Relaxed structures from a DFT study of an O vacancy near the interface of Al2O3 on Si(001)

They can include metastable forms and reference structures, such as a clean host or a free molecule. Learned potentials proposed many of the starting structures, and made any amorphous part.

A periodic cell (Al54H4O92Si104, charge +1, net moment 1 μB), relaxed in r2SCAN:
254
Lattice="10.8885 0 0 0 10.8885 0 0.0498 0.3116 31.9149" pbc="T T T"
O 4.061 7.149 0.062
Si 5.994 10.376 0.396
Si 8.36 2.615 0.531
Si 0.238 5.426 0.51
Si 5.136 5.995 0.545
Si 2.601 3.301 0.591
Si 3.065 8.323 0.642
Si 7.776 8.776 0.575
Si 10.699 0.479 0.655
Si 6.841 1.337 1.756
Si 9.62 4.177 1.833
Si 1.429 7.032 1.784
Si 6.848 7.022 1.823
Si 9.509 9.721 1.842
Si 1.447 1.645 1.867
Si 4.105 4.412 1.957
Si 4.33 9.712 1.962
Si 5.517 2.858 3.086
Si 8.253 5.618 3.116
Si 0.049 8.353 3.142
Si 2.865 0.226 3.157
Si 8.199 0.159 3.285
Si 0.045 2.89 3.296
Si 2.718 5.704 3.298
Si 5.564 8.303 3.343
Si 6.887 4.231 4.475
Si 9.591 6.979 4.53
Si 1.451 9.721 4.489
Si 9.584 1.511 4.619
Si 4.179 1.57 4.556
Si 1.408 4.278 4.625
Si 4.141 6.985 4.646
Si 6.905 9.67 4.674
Si 0.095 0.144 5.914
Si 5.514 0.183 5.949
Si 2.801 2.897 5.934
Si 8.222 2.903 5.92
Si 0.046 5.636 5.949
Si 5.531 5.57 5.902
Si 2.778 8.373 5.932
Si 8.274 8.301 5.974
Si 1.445 1.507 7.288
Si 6.891 1.532 7.306
Si 4.18 4.233 7.288
Si 9.588 4.247 7.295
Si 6.886 6.926 7.295
Si 1.44 6.986 7.298
Si 4.149 9.699 7.304
Si 9.649 9.674 7.298
Si 8.276 0.149 8.642
Si 0.069 2.866 8.641
Si 2.823 5.602 8.634
Si 5.522 8.309 8.641
Si 2.789 0.144 8.67
Si 5.524 2.881 8.662
Si 8.244 5.584 8.674
Si 0.096 8.329 8.675
Si 4.175 1.494 9.997
Si 9.619 1.497 10.041
Si 1.454 4.225 9.98
Si 6.891 4.223 10.036
Si 4.182 6.939 10.026
Si 9.619 6.961 10.007
Si 6.918 9.658 9.993
Si 1.446 9.665 10.06
Si 5.564 0.144 11.334
Si 2.803 2.838 11.332
Si 0.107 5.602 11.333
Si 0.078 0.127 11.431
Si 8.227 2.842 11.395
Si 5.573 5.605 11.406
Si 2.811 8.277 11.393
Si 8.258 8.292 11.384
Si 4.196 4.173 12.66
Si 9.606 4.265 12.659
Si 4.243 9.639 12.667
Si 1.483 1.492 12.751
Si 6.878 1.462 12.784
Si 1.449 6.906 12.766
Si 6.95 6.95 12.817
Si 9.585 9.629 12.789
Si 0.049 2.915 13.986
Si 2.869 5.484 14.026
Si 2.915 10.96 14.034
Si 5.499 2.856 14.109
Si 0.063 8.254 14.141
Si 5.567 8.354 14.122
Si 8.337 5.555 14.164
Si 8.191 10.96 14.178
Si 9.618 1.53 15.342
Si 4.221 6.878 15.332
Si 1.478 4.148 15.381
Si 1.531 9.622 15.368
Si 4.148 1.479 15.507
Si 6.907 4.168 15.466
Si 9.659 6.905 15.633
Si 6.825 9.656 15.688
Si 0.532 0.546 16.401
Si 2.215 2.243 16.584
Si 5.815 5.835 16.714
Si 2.731 8.067 16.658
Si 8.134 2.632 16.78
Si 0.539 5.762 16.776
Si 5.669 0.474 17.016
Si 8.064 8.075 16.973
O 1.594 6.972 17.175
O 6.927 6.914 17.29
O 7.098 1.375 17.395
H 0.152 0.28 17.816
H 5.168 5.246 17.922
O 3.618 8.619 17.881
O 8.739 3.325 18.097
O 2.286 2.309 18.248
O 0.415 5.021 18.241
O 8.672 8.691 18.328
O 5.254 0.527 18.671
Al 1.714 0.806 19.309
Al 7.101 0.865 19.283
Al 1.055 3.603 19.264
O 1.487 9.996 19.349
O 8.835 0.574 19.553
O 2.47 4.666 19.631
Al 3.686 8.203 19.553
O 0.444 1.99 19.685
Al 8.166 3.688 19.7
O 7.85 5.462 19.825
Al 1.086 6.021 19.825
O 5.315 7.38 19.834
Al 8.664 9.599 19.833
O 6.839 2.491 19.932
O 6.916 10.059 20.026
O 2.179 7.445 20.094
O 10.599 7.139 20.153
O 5.275 4.434 20.309
Al 6.176 5.912 20.254
Al 4.57 0.25 20.368
Al 0.796 8.756 20.42
O 2.983 1.002 20.569
Al 9.92 1.507 20.594
O 0.275 4.632 20.646
O 4.359 9.454 20.621
Al 9.026 6.557 20.749
Al 3.637 4.381 20.841
O 10.091 9.544 20.816
Al 6.063 8.723 20.894
O 9.219 3.083 20.96
O 7.926 7.991 21.077
Al 5.809 2.855 21.376
O 5.678 0.946 21.68
O 4.03 2.932 21.816
O 10.649 0.841 22.003
O 6.11 6.299 21.981
Al 10.255 4.268 22.14
Al 2.687 1.799 22.151
O 3.227 5.411 22.238
O 8.93 5.565 22.243
O 1.266 9.164 22.171
O 1.424 3.011 22.498
O 6.906 3.651 22.503
Al 10.451 9.978 22.567
O 6.093 9.179 22.685
Al 4.598 6.313 22.901
Al 8.161 8.365 22.884
O 8.324 10.141 22.986
Al 6.599 10.979 23.061
Al 2.026 4.51 23.238
O 0.533 5.415 23.214
O 3.911 7.881 23.176
O 9.93 8.19 23.166
Al 7.176 5.451 23.263
O 2.09 0.738 23.381
Al 2.332 8.645 23.417
O 9.882 3.014 23.452
Al 0.289 1.691 23.56
Al 8.119 2.939 23.608
O 7.641 1.313 23.96
Al 10.814 6.905 23.998
O 7.602 7.123 24.015
O 5.416 5.453 24.161
Al 4.895 9.065 24.178
O 10.493 10.911 24.245
O 3.028 3.88 24.552
O 7.928 4.386 24.623
O 1.412 7.706 24.588
O 5.521 10.724 24.574
Al 8.778 10.879 24.704
O 3.099 9.579 24.794
Al 4.799 4.052 24.969
Al 2.047 0.366 25.117
O 0.969 2 25.342
O 10.155 6.277 25.49
O 5.594 8.178 25.554
O 8.264 9.344 25.567
Al 7.338 7.807 25.654
O 3.347 1.291 25.844
Al 8.796 5.235 25.834
Al 2.231 3.079 25.976
Al 4.82 0.447 26.095
Al 1.939 8.447 26.174
O 8.588 0.752 26.381
O 1.301 10.19 26.411
O 1.776 4.973 26.498
O 7.629 6.283 26.588
O 4.483 4.513 26.693
O 5.717 1.862 26.804
O 3.399 7.506 26.916
O 9.867 4.389 26.977
Al 0.289 5.799 26.991
Al 3.224 5.721 27.206
O 0.755 7.571 27.216
Al 7.355 1.54 27.303
Al 5.112 8.243 27.289
Al 8.216 9.953 27.316
O 4.813 10.064 27.532
O 7.147 8.511 27.631
O 2.794 2.885 27.681
Al 0.33 10.971 27.688
Al 4.65 2.994 27.799
O 9.899 9.799 27.939
Al 9.647 3.108 28.096
O 7.908 2.896 28.203
Al 7.521 6.843 28.287
O 10.537 1.612 28.399
O 7.137 11.062 28.388
O 5.574 6.861 28.459
Al 10.613 8.244 28.492
O 9.317 7.11 28.654
O 0.482 5.472 28.842
O 1.759 11.06 28.873
O 4.368 1.501 29.02
Al 2.623 1.703 28.962
O 5.546 3.939 29.026
O 3.209 5.382 29.049
Al 5.463 10.966 29.039
O 7.884 5.414 29.373
Al 4.944 5.565 29.478
Al 7.211 3.83 29.589
Al 1.723 4.628 29.733
Al 9.707 5.603 29.663
O 9.905 3.662 29.765
O 1.581 2.81 29.947
O 0.582 8.661 29.881
Al 10.797 2.139 30.195
Al 1.412 10.039 30.32
O 5.61 10.67 30.744
O 0.41 0.491 31.017
O 5.566 5.597 31.074
H 8.245 8.682 31.116
O 7.518 3.234 31.158
O 10.228 6.175 31.224
H 3.494 3.036 31.428
O 2.671 9.667 31.403
O 1.599 4.767 31.643
O 9.755 2 31.854

A periodic cell (Al54H4O92Si104, charge +2), relaxed in HSE06:
254
Lattice="10.8885 0 0 0 10.8885 0 0.0498 0.3116 31.9149" pbc="T T T"
O 4.057 7.132 0.079
Si 5.993 10.382 0.413
Si 8.361 2.614 0.545
Si 0.221 5.427 0.536
Si 2.592 3.299 0.633
Si 5.143 5.997 0.575
Si 7.768 8.786 0.605
Si 10.698 0.491 0.674
Si 3.06 8.305 0.656
Si 6.842 1.337 1.77
Si 1.424 7.028 1.807
Si 1.438 1.648 1.902
Si 9.605 4.18 1.854
Si 6.843 7.033 1.853
Si 9.507 9.732 1.861
Si 4.111 4.412 1.978
Si 4.321 9.711 1.964
Si 5.521 2.857 3.102
Si 8.247 5.626 3.138
Si 2.865 0.226 3.172
Si 0.048 8.36 3.158
Si 8.2 0.166 3.302
Si 0.038 2.901 3.318
Si 2.719 5.705 3.315
Si 5.557 8.316 3.358
Si 6.886 4.233 4.491
Si 9.593 6.984 4.544
Si 1.452 9.724 4.502
Si 9.581 1.518 4.637
Si 4.182 1.57 4.569
Si 1.409 4.283 4.641
Si 4.14 6.992 4.659
Si 6.905 9.676 4.686
Si 0.099 0.15 5.922
Si 2.805 2.899 5.942
Si 8.222 2.91 5.935
Si 5.532 5.575 5.911
Si 2.779 8.378 5.944
Si 5.517 0.189 5.96
Si 0.049 5.644 5.96
Si 8.275 8.307 5.982
Si 1.45 1.511 7.295
Si 6.894 1.537 7.316
Si 4.183 4.237 7.293
Si 9.593 4.253 7.303
Si 6.89 6.93 7.3
Si 1.444 6.991 7.307
Si 4.154 9.703 7.311
Si 9.653 9.679 7.303
Si 8.283 0.154 8.645
Si 0.076 2.871 8.644
Si 2.829 5.607 8.638
Si 5.528 8.314 8.643
Si 2.795 0.149 8.673
Si 5.529 2.888 8.666
Si 8.25 5.59 8.677
Si 0.101 8.336 8.679
Si 4.182 1.498 9.998
Si 9.628 1.501 10.041
Si 1.463 4.228 9.981
Si 6.897 4.228 10.035
Si 4.191 6.944 10.026
Si 9.627 6.966 10.007
Si 6.927 9.662 9.991
Si 1.453 9.671 10.06
Si 5.576 0.15 11.329
Si 2.812 2.842 11.332
Si 0.118 5.608 11.328
Si 0.089 0.133 11.429
Si 8.236 2.848 11.389
Si 5.584 5.612 11.402
Si 2.821 8.283 11.389
Si 8.267 8.297 11.38
Si 9.615 4.27 12.648
Si 1.494 1.496 12.75
Si 4.209 4.178 12.652
Si 4.256 9.645 12.657
Si 6.891 1.468 12.777
Si 1.461 6.911 12.758
Si 6.962 6.954 12.811
Si 9.598 9.633 12.78
Si 0.056 2.921 13.975
Si 2.884 5.492 14.014
Si 2.932 10.967 14.025
Si 5.515 2.864 14.098
Si 0.076 8.258 14.129
Si 5.578 8.359 14.11
Si 8.352 5.561 14.153
Si 8.206 10.965 14.164
Si 9.634 1.53 15.331
Si 4.24 6.879 15.324
Si 1.554 9.617 15.349
Si 1.488 4.157 15.358
Si 4.167 1.487 15.493
Si 6.928 4.173 15.454
Si 9.675 6.909 15.62
Si 6.845 9.659 15.667
Si 0.568 0.554 16.366
Si 2.228 2.256 16.551
Si 2.745 8.062 16.644
Si 5.841 5.84 16.7
Si 8.153 2.633 16.766
Si 0.555 5.767 16.759
Si 5.696 0.475 16.987
Si 8.08 8.079 16.955
O 1.606 6.974 17.159
O 6.945 6.921 17.283
O 7.115 1.379 17.384
H 0.213 0.307 17.796
H 5.207 5.256 17.922
O 3.613 8.61 17.881
O 8.752 3.312 18.095
O 2.253 2.324 18.221
O 0.444 5.029 18.235
O 8.678 8.693 18.318
O 5.285 0.517 18.652
Al 1.069 3.593 19.236
Al 1.703 0.801 19.273
Al 7.112 0.863 19.255
O 1.474 9.995 19.371
O 8.846 0.572 19.54
Al 3.672 8.198 19.546
O 0.459 1.992 19.706
Al 8.176 3.672 19.687
O 2.469 4.652 19.66
O 7.852 5.442 19.829
Al 1.078 6.009 19.81
Al 8.678 9.609 19.806
O 6.85 2.479 19.934
O 5.296 7.362 19.869
O 6.934 10.059 20.033
O 2.17 7.436 20.099
Al 6.175 5.891 20.231
O 10.594 7.125 20.162
Al 4.582 0.245 20.331
O 5.274 4.41 20.32
Al 0.789 8.743 20.42
O 2.996 1.006 20.526
Al 9.925 1.501 20.584
O 0.266 4.62 20.633
O 4.367 9.454 20.598
Al 9.019 6.548 20.742
O 10.077 9.524 20.823
Al 3.64 4.351 20.851
Al 6.067 8.727 20.878
O 9.208 3.069 20.972
O 7.909 7.963 21.089
Al 5.81 2.835 21.362
O 5.669 0.936 21.67
O 4.029 2.909 21.84
O 10.631 0.827 22.001
O 6.135 6.252 21.972
Al 2.676 1.766 22.113
Al 10.26 4.25 22.12
O 8.929 5.542 22.245
O 1.253 9.143 22.179
O 3.251 5.382 22.267
O 1.435 2.993 22.503
O 6.872 3.622 22.535
Al 10.447 9.962 22.562
O 6.068 9.174 22.683
Al 4.622 6.329 22.844
Al 8.163 8.349 22.878
O 8.305 10.125 22.989
Al 6.589 10.96 23.039
Al 2.023 4.487 23.219
O 0.544 5.399 23.216
Al 7.232 5.431 23.223
O 3.906 7.863 23.189
O 9.924 8.173 23.177
O 2.076 0.725 23.363
O 9.894 3.009 23.446
Al 2.322 8.627 23.417
Al 0.285 1.668 23.545
Al 8.14 2.921 23.576
O 7.62 1.31 23.935
Al 10.815 6.89 23.999
O 7.591 7.105 24.009
O 5.426 5.448 24.136
Al 4.884 9.068 24.177
O 10.481 10.899 24.239
O 3.05 3.843 24.574
O 7.902 4.35 24.63
O 1.411 7.691 24.594
O 5.502 10.732 24.575
Al 8.759 10.87 24.685
O 3.083 9.574 24.786
Al 2.027 0.344 25.098
Al 4.585 4.411 25.111
O 0.958 1.983 25.326
O 10.147 6.244 25.478
Al 7.322 7.802 25.644
O 5.572 8.165 25.553
O 8.232 9.342 25.552
O 3.332 1.301 25.805
Al 8.781 5.219 25.831
Al 2.219 3.007 25.993
Al 4.798 0.449 26.098
Al 1.921 8.445 26.179
O 8.542 0.762 26.346
O 1.303 10.189 26.426
O 1.785 4.971 26.507
O 7.613 6.278 26.578
O 5.687 1.977 26.685
O 4.474 4.606 26.79
O 9.852 4.371 26.974
Al 0.27 5.775 26.988
O 3.379 7.523 26.952
O 0.74 7.549 27.203
Al 7.316 1.574 27.251
Al 3.135 5.776 27.337
Al 5.113 8.251 27.297
Al 8.182 9.971 27.285
O 4.797 10.08 27.524
O 7.126 8.512 27.622
O 2.826 2.885 27.673
Al 0.329 10.95 27.724
Al 4.656 2.997 27.848
O 9.865 9.801 27.895
Al 9.63 3.094 28.104
O 7.885 2.895 28.194
Al 7.512 6.84 28.282
O 7.078 11.094 28.32
O 10.527 1.6 28.405
O 5.562 6.866 28.47
Al 10.583 8.249 28.457
O 9.307 7.102 28.637
O 0.485 5.465 28.836
O 1.77 11.081 28.884
O 4.38 1.508 28.99
Al 2.621 1.72 28.974
O 5.546 3.953 29.049
O 3.193 5.392 29.123
Al 5.455 10.961 29.055
O 7.884 5.414 29.362
Al 4.949 5.582 29.521
Al 7.219 3.833 29.607
Al 9.706 5.604 29.662
O 9.898 3.659 29.758
Al 1.689 4.642 29.802
O 0.563 8.723 29.81
O 1.574 2.823 29.934
Al 10.792 2.139 30.208
Al 1.413 10.052 30.334
O 5.623 10.693 30.749
O 0.425 0.507 31.034
O 5.591 5.611 31.099
H 8.242 8.689 31.148
O 7.53 3.233 31.164
O 10.255 6.166 31.211
H 3.456 3.032 31.447
O 2.66 9.624 31.397
O 1.58 4.755 31.681
O 9.763 2.009 31.859

A periodic cell (Al54H4O92Si104, charge +1, net moment 1 μB), relaxed in HSE06:
254
Lattice="10.8885 0 0 0 10.8885 0 0.0498 0.3116 31.9149" pbc="T T T"
O 4.077 7.139 0.102
Si 0.248 5.401 0.525
Si 6.038 10.449 0.508
Si 8.396 2.609 0.579
Si 2.608 3.28 0.627
Si 5.149 5.979 0.555
Si 7.779 8.803 0.641
Si 10.712 0.472 0.682
Si 3.075 8.307 0.669
Si 1.446 7.011 1.808
Si 6.857 7.017 1.842
Si 6.895 1.361 1.852
Si 1.456 1.634 1.906
Si 9.644 4.172 1.874
Si 9.53 9.725 1.892
Si 4.124 4.403 1.978
Si 4.337 9.711 1.988
Si 5.539 2.87 3.132
Si 8.269 5.622 3.139
Si 2.881 0.223 3.19
Si 0.074 8.346 3.168
Si 8.243 0.162 3.349
Si 0.069 2.889 3.333
Si 2.74 5.696 3.322
Si 5.575 8.3 3.361
Si 6.909 4.242 4.509
Si 1.472 9.718 4.516
Si 4.199 1.569 4.584
Si 9.611 6.979 4.552
Si 9.618 1.518 4.669
Si 1.434 4.276 4.652
Si 4.16 6.985 4.668
Si 6.923 9.663 4.696
Si 0.128 0.145 5.945
Si 8.245 2.913 5.948
Si 5.554 5.579 5.926
Si 5.537 0.184 5.967
Si 2.826 2.898 5.959
Si 0.07 5.639 5.966
Si 8.296 8.302 5.994
Si 2.802 8.375 5.952
Si 1.474 1.511 7.312
Si 6.913 1.535 7.322
Si 4.204 4.238 7.305
Si 9.614 4.255 7.315
Si 6.91 6.933 7.315
Si 1.462 6.99 7.313
Si 4.174 9.703 7.32
Si 9.671 9.677 7.315
Si 2.848 5.61 8.645
Si 2.819 0.15 8.686
Si 8.301 0.156 8.653
Si 0.096 2.873 8.655
Si 5.549 2.888 8.673
Si 8.27 5.593 8.688
Si 0.121 8.335 8.686
Si 5.549 8.319 8.653
Si 4.202 1.503 10.008
Si 9.644 1.506 10.048
Si 1.482 4.234 9.989
Si 6.915 4.231 10.041
Si 4.208 6.95 10.033
Si 9.646 6.97 10.015
Si 6.945 9.668 10.001
Si 1.471 9.674 10.066
Si 5.595 0.157 11.338
Si 2.832 2.85 11.339
Si 0.136 5.612 11.335
Si 0.106 0.139 11.431
Si 8.252 2.852 11.396
Si 5.601 5.617 11.406
Si 2.839 8.29 11.395
Si 8.286 8.303 11.386
Si 4.23 4.186 12.659
Si 9.629 4.277 12.652
Si 4.271 9.656 12.662
Si 1.507 1.506 12.752
Si 6.905 1.477 12.786
Si 1.478 6.918 12.761
Si 6.977 6.96 12.813
Si 9.613 9.645 12.782
Si 0.067 2.927 13.977
Si 2.902 5.5 14.016
Si 2.948 10.984 14.027
Si 5.532 2.875 14.111
Si 0.091 8.27 14.125
Si 5.596 8.37 14.109
Si 8.364 5.566 14.156
Si 8.221 10.974 14.169
Si 9.642 1.542 15.338
Si 4.258 6.893 15.321
Si 1.568 9.632 15.342
Si 1.499 4.166 15.352
Si 4.176 1.504 15.504
Si 6.949 4.179 15.469
Si 9.685 6.926 15.609
Si 6.856 9.672 15.668
Si 0.576 0.561 16.363
Si 2.227 2.27 16.559
Si 2.762 8.081 16.634
Si 0.566 5.786 16.738
Si 5.855 5.852 16.699
Si 8.171 2.638 16.795
Si 5.711 0.49 16.988
Si 8.094 8.094 16.951
O 1.618 6.993 17.121
O 6.961 6.933 17.271
O 7.126 1.386 17.392
H 0.212 0.302 17.788
H 5.21 5.266 17.909
O 3.617 8.626 17.877
O 8.795 3.318 18.11
O 2.223 2.345 18.224
O 0.45 5.058 18.207
O 8.702 8.716 18.299
O 5.269 0.527 18.636
Al 1 3.613 19.245
Al 1.674 0.819 19.277
Al 7.082 0.872 19.3
O 1.471 10.01 19.363
Al 3.666 8.196 19.542
O 8.811 0.576 19.58
O 0.416 1.997 19.697
Al 8.199 3.685 19.706
O 2.394 4.653 19.716
O 7.845 5.446 19.837
Al 1.039 6.029 19.813
O 5.291 7.36 19.837
Al 8.663 9.589 19.819
O 6.839 2.533 19.878
O 6.916 10.031 19.997
O 2.154 7.448 20.076
Al 6.166 5.895 20.248
O 10.581 7.161 20.171
Al 4.539 0.247 20.301
O 5.232 4.433 20.292
Al 0.78 8.767 20.429
O 2.968 1.027 20.522
Al 9.909 1.485 20.618
O 0.117 4.654 20.563
O 4.357 9.454 20.595
Al 9.024 6.538 20.773
O 10.078 9.558 20.814
Al 3.611 4.383 20.871
Al 6.063 8.704 20.86
O 9.17 3.036 21.024
O 7.919 7.97 21.07
Al 5.792 2.876 21.308
O 5.713 0.954 21.534
O 4.022 2.922 21.83
O 10.648 0.835 22.023
O 6.105 6.283 21.973
Al 2.612 1.836 22.088
Al 10.263 4.251 22.136
O 3.244 5.454 22.243
O 1.23 9.152 22.188
O 8.902 5.536 22.264
O 1.409 3.109 22.399
O 6.853 3.641 22.488
Al 10.397 9.968 22.576
O 6.136 9.146 22.653
Al 4.61 6.369 22.897
Al 8.082 8.379 22.895
O 8.33 10.172 22.916
Al 6.644 10.954 22.871
Al 1.995 4.576 23.188
O 0.51 5.471 23.158
O 3.919 7.922 23.214
O 9.865 8.193 23.189
Al 7.179 5.453 23.254
O 2.036 0.811 23.362
Al 2.314 8.659 23.426
Al 8.133 2.946 23.524
O 9.903 3.007 23.473
Al 0.259 1.636 23.611
O 7.571 1.338 23.911
Al 10.781 6.925 24.011
O 7.528 7.129 24.034
O 5.403 5.461 24.153
Al 4.845 9.168 24.233
O 5.452 10.886 24.27
O 10.417 10.908 24.257
O 2.945 3.984 24.539
O 7.899 4.348 24.59
O 1.386 7.732 24.601
O 3.086 9.658 24.724
Al 8.707 10.897 24.698
Al 4.651 4.19 24.978
Al 2.151 0.391 25.11
Al 5.085 1.445 25.157
O 0.969 1.966 25.365
O 10.148 6.213 25.481
O 8.141 9.372 25.496
O 3.438 1.512 25.605
Al 7.249 7.808 25.698
O 5.521 8.328 25.652
Al 8.77 5.189 25.813
Al 2.186 3.104 25.971
Al 1.903 8.417 26.213
O 8.515 0.754 26.369
O 1.363 10.209 26.41
O 1.707 4.909 26.541
O 7.579 6.214 26.537
O 5.808 2.082 26.643
O 4.414 4.473 26.696
O 3.333 7.398 26.875
O 9.794 4.347 27.004
Al 0.227 5.766 27.03
O 0.707 7.547 27.223
Al 7.292 1.488 27.344
Al 3.147 5.661 27.252
Al 8.145 9.916 27.269
Al 4.999 8.142 27.433
O 2.78 2.797 27.647
O 7.229 8.404 27.594
Al 0.321 10.934 27.681
Al 4.631 2.92 27.8
O 9.859 9.773 27.855
Al 9.612 3.054 28.128
Al 7.519 6.738 28.247
O 7.897 2.762 28.328
O 6.959 10.954 28.272
O 10.527 1.569 28.402
O 5.599 6.699 28.408
O 4.588 9.498 28.375
Al 10.543 8.227 28.478
O 9.325 7.007 28.616
O 4.383 1.415 28.917
Al 2.635 1.632 28.94
O 0.488 5.424 28.858
O 1.721 11.027 28.886
O 5.527 3.859 29.043
O 3.196 5.312 29.069
Al 5.377 10.79 29.164
O 7.891 5.33 29.363
Al 4.939 5.488 29.484
Al 7.188 3.766 29.644
Al 9.71 5.54 29.676
O 9.939 3.612 29.782
Al 1.707 4.567 29.764
O 1.612 2.754 29.946
O 0.48 8.687 29.866
Al 10.826 2.087 30.194
Al 1.398 10 30.324
O 5.703 10.901 30.873
O 0.421 0.47 31.049
O 5.548 5.572 31.08
O 7.534 3.26 31.234
O 10.238 6.124 31.232
H 8.249 8.739 31.175
O 2.625 9.616 31.432
H 3.488 3.006 31.461
O 1.597 4.725 31.668
O 9.772 1.987 31.886
